Relaxed structures: Pm-3m BaMoO3(110) on Pnma IrSi(010)

3 cells of BaMoO3(110) on 2 of IrSi(010), with [1-10] along [100]; the film is strained by +3.3% and −3.0% in the plane and +0.2% along its normal. The learned potential PET-MAD placed the film on the substrate, for up to three pairs of terminations. DFT then relaxed up to 6 Å on each side of the interface, with the rest of the substrate held and the rest of the film rigid, and the same atoms of each slab alone.

The interface (15 Ba, 32 Ir, 15 Mo, 45 O and 32 Si atoms), relaxed in r2SCAN+rVV10:
139
Lattice="5.5291 0 0 0 12.4874 0 0 0 40.32" pbc="T T F"
Si 1.036 3.378 6.831
Si 3.8 5.994 6.829
Si 1.036 9.621 6.831
Si 3.8 12.238 6.829
Ir 2.854 1.856 6.947
Ir 2.854 8.1 6.947
Ir 0.09 1.271 6.954
Ir 0.09 7.515 6.954
Ir 2.785 4.443 8.251
Ir 0.021 4.923 8.252
Ir 2.785 10.687 8.251
Ir 0.021 11.167 8.252
Si 1.761 0.394 8.371
Si 4.521 2.734 8.374
Si 1.761 6.637 8.371
Si 4.521 8.977 8.374
Ir 5.517 1.284 10.032
Ir 2.751 1.839 10.034
Si 1.008 3.557 10
Si 3.772 5.809 10.001
Ir 5.517 7.527 10.032
Ir 2.751 8.083 10.034
Si 1.008 9.801 10
Si 3.772 12.053 10.001
Si 1.762 0.397 11.638
Si 4.526 2.725 11.638
Ir 2.748 4.4 11.638
Ir 5.512 4.966 11.638
Si 1.762 6.641 11.638
Si 4.526 8.969 11.638
Ir 2.748 10.643 11.638
Ir 5.512 11.21 11.638
Ir 5.525 1.259 13.218
Si 0.985 3.463 13.247
Si 3.768 5.832 13.25
Ir 2.763 1.835 13.253
Ir 0.007 7.528 13.261
Ir 2.767 8.091 13.268
Si 1.002 9.807 13.279
Si 3.74 12.111 13.271
Ir 5.485 4.921 14.803
Si 1.747 6.54 14.785
Si 4.497 9.074 14.782
Si 4.526 2.612 14.947
Ir 2.73 4.322 14.87
Ir 2.725 10.683 14.876
Si 1.736 0.497 14.969
Ir 5.492 11.297 14.967
Ir 0.05 7.541 16.246
Ir 2.803 8.086 16.338
Si 3.681 5.883 16.421
Si 1.036 3.48 16.519
Si 0.991 9.701 16.471
Si 3.733 12.118 16.53
Ir 5.52 1.344 16.787
Ir 2.758 1.783 16.771
Ir 0.004 5.198 17.665
Ir 2.673 10.515 17.939
Ir 5.391 11.154 17.906
Ir 2.635 4.44 18.002
Si 4.475 8.805 17.959
Si 4.539 3.056 18.114
Si 1.802 0.166 18.23
Si 1.859 6.804 18.198
O 4.497 7.914 19.382
O 4.85 3.25 19.746
O 4.691 11.753 19.756
Mo 2.988 11.669 20.502
O 2.978 1.553 20.728
Mo 3.07 3.497 20.707
Ba 0.265 5.583 20.735
Mo 3.026 7.592 20.73
Ba 0.263 1.288 20.845
O 3.109 5.624 20.831
O 2.945 9.64 20.772
Ba 0.272 9.659 20.839
O 1.601 3.543 22.039
O 1.604 11.749 21.997
O 1.647 7.585 22.146
O 4.408 7.656 22.233
O 4.329 3.52 22.269
O 4.324 11.781 22.316
Ba 3.08 1.37 23.526
O 0.325 1.389 23.575
Mo 0.323 3.492 23.555
O 0.314 5.556 23.6
Ba 3.077 5.556 23.589
Mo 0.316 7.619 23.579
O 0.323 9.704 23.608
Ba 3.078 9.73 23.555
Mo 0.313 11.783 23.564
O 1.715 3.466 24.981
O 4.484 3.467 25.031
O 1.703 7.63 25.014
O 4.467 7.626 25.031
O 1.718 11.794 24.973
O 4.493 11.794 25.047
Ba 0.304 1.386 26.424
O 3.069 1.386 26.422
Mo 3.068 3.468 26.424
Ba 0.304 5.549 26.424
O 3.069 5.548 26.422
Mo 3.068 7.63 26.424
Ba 0.304 9.711 26.424
O 3.069 9.711 26.422
Mo 3.068 11.793 26.424
O 1.687 3.464 27.852
O 4.448 3.472 27.853
O 1.687 7.626 27.852
O 4.448 7.635 27.853
O 1.687 11.789 27.852
O 4.448 11.797 27.853
O 0.307 1.384 29.306
Ba 3.047 1.384 29.266
Mo 0.306 3.465 29.283
O 0.307 5.546 29.306
Ba 3.047 5.547 29.266
Mo 0.306 7.628 29.283
O 0.307 9.709 29.306
Ba 3.047 9.709 29.266
Mo 0.306 11.79 29.283
O 4.373 3.459 30.598
O 4.373 7.622 30.598
O 4.373 11.784 30.598
O 1.63 3.467 30.778
O 1.63 7.629 30.778
O 1.63 11.792 30.778
O 3.086 1.373 32.088
Mo 3.227 3.487 32.131
O 3.086 5.535 32.088
Mo 3.227 7.649 32.131
O 3.086 9.698 32.088
Mo 3.227 11.812 32.131
Ba 0.357 1.389 32.218
Ba 0.357 5.552 32.218
Ba 0.357 9.714 32.218
O 4.405 3.454 33.453
O 4.405 7.616 33.453
O 4.405 11.779 33.453

The strained slab of Pm-3m BaMoO3(110) alone (15 Ba, 15 Mo and 45 O atoms), relaxed in r2SCAN+rVV10:
75
Lattice="5.5291 0 0 0 12.4874 0 0 0 28" pbc="T T F"
O 4.464 3.451 7.036
O 4.464 7.614 7.036
O 4.464 11.776 7.037
Ba 0.338 1.404 8.166
Ba 0.338 5.567 8.167
Ba 0.338 9.729 8.166
O 3.086 1.364 8.313
Mo 3.208 3.509 8.312
O 3.086 5.527 8.313
Mo 3.208 7.672 8.312
O 3.086 9.689 8.313
Mo 3.208 11.834 8.312
O 1.629 3.468 9.621
O 1.629 7.631 9.621
O 1.629 11.793 9.621
O 4.338 3.441 9.884
O 4.338 7.603 9.884
O 4.338 11.765 9.884
O 0.327 1.376 11.105
Mo 0.328 3.457 11.125
O 0.327 5.538 11.105
Mo 0.328 7.619 11.125
O 0.327 9.701 11.105
Mo 0.328 11.781 11.125
Ba 3.075 1.38 11.162
Ba 3.075 5.542 11.163
Ba 3.075 9.705 11.163
O 1.719 3.459 12.541
O 1.719 7.621 12.541
O 1.719 11.784 12.541
O 4.49 3.461 12.613
O 4.49 7.624 12.613
O 4.49 11.786 12.614
Ba 0.312 1.38 13.996
O 3.078 1.379 13.994
Mo 3.077 3.461 13.996
Ba 0.312 5.542 13.996
O 3.078 5.542 13.994
Mo 3.077 7.623 13.996
Ba 0.312 9.705 13.996
O 3.078 9.704 13.994
Mo 3.077 11.786 13.996
O 1.695 3.457 15.424
O 4.457 3.466 15.425
O 1.695 7.62 15.424
O 4.457 7.628 15.425
O 1.695 11.782 15.424
O 4.457 11.79 15.425
Ba 3.056 1.378 16.838
Ba 3.056 5.54 16.838
Ba 3.056 9.703 16.838
O 0.315 1.377 16.878
Mo 0.314 3.459 16.854
O 0.315 5.54 16.878
Mo 0.314 7.621 16.854
O 0.315 9.702 16.878
Mo 0.314 11.784 16.854
O 4.381 3.453 18.17
O 4.381 7.615 18.17
O 4.381 11.777 18.17
O 1.638 3.46 18.35
O 1.638 7.623 18.35
O 1.638 11.785 18.35
O 3.094 1.366 19.66
Mo 3.235 3.48 19.703
O 3.094 5.529 19.66
Mo 3.235 7.643 19.703
O 3.094 9.691 19.66
Mo 3.235 11.805 19.703
Ba 0.365 1.383 19.79
Ba 0.365 5.545 19.79
Ba 0.365 9.708 19.79
O 4.414 3.447 21.025
O 4.414 7.61 21.025
O 4.414 11.772 21.025
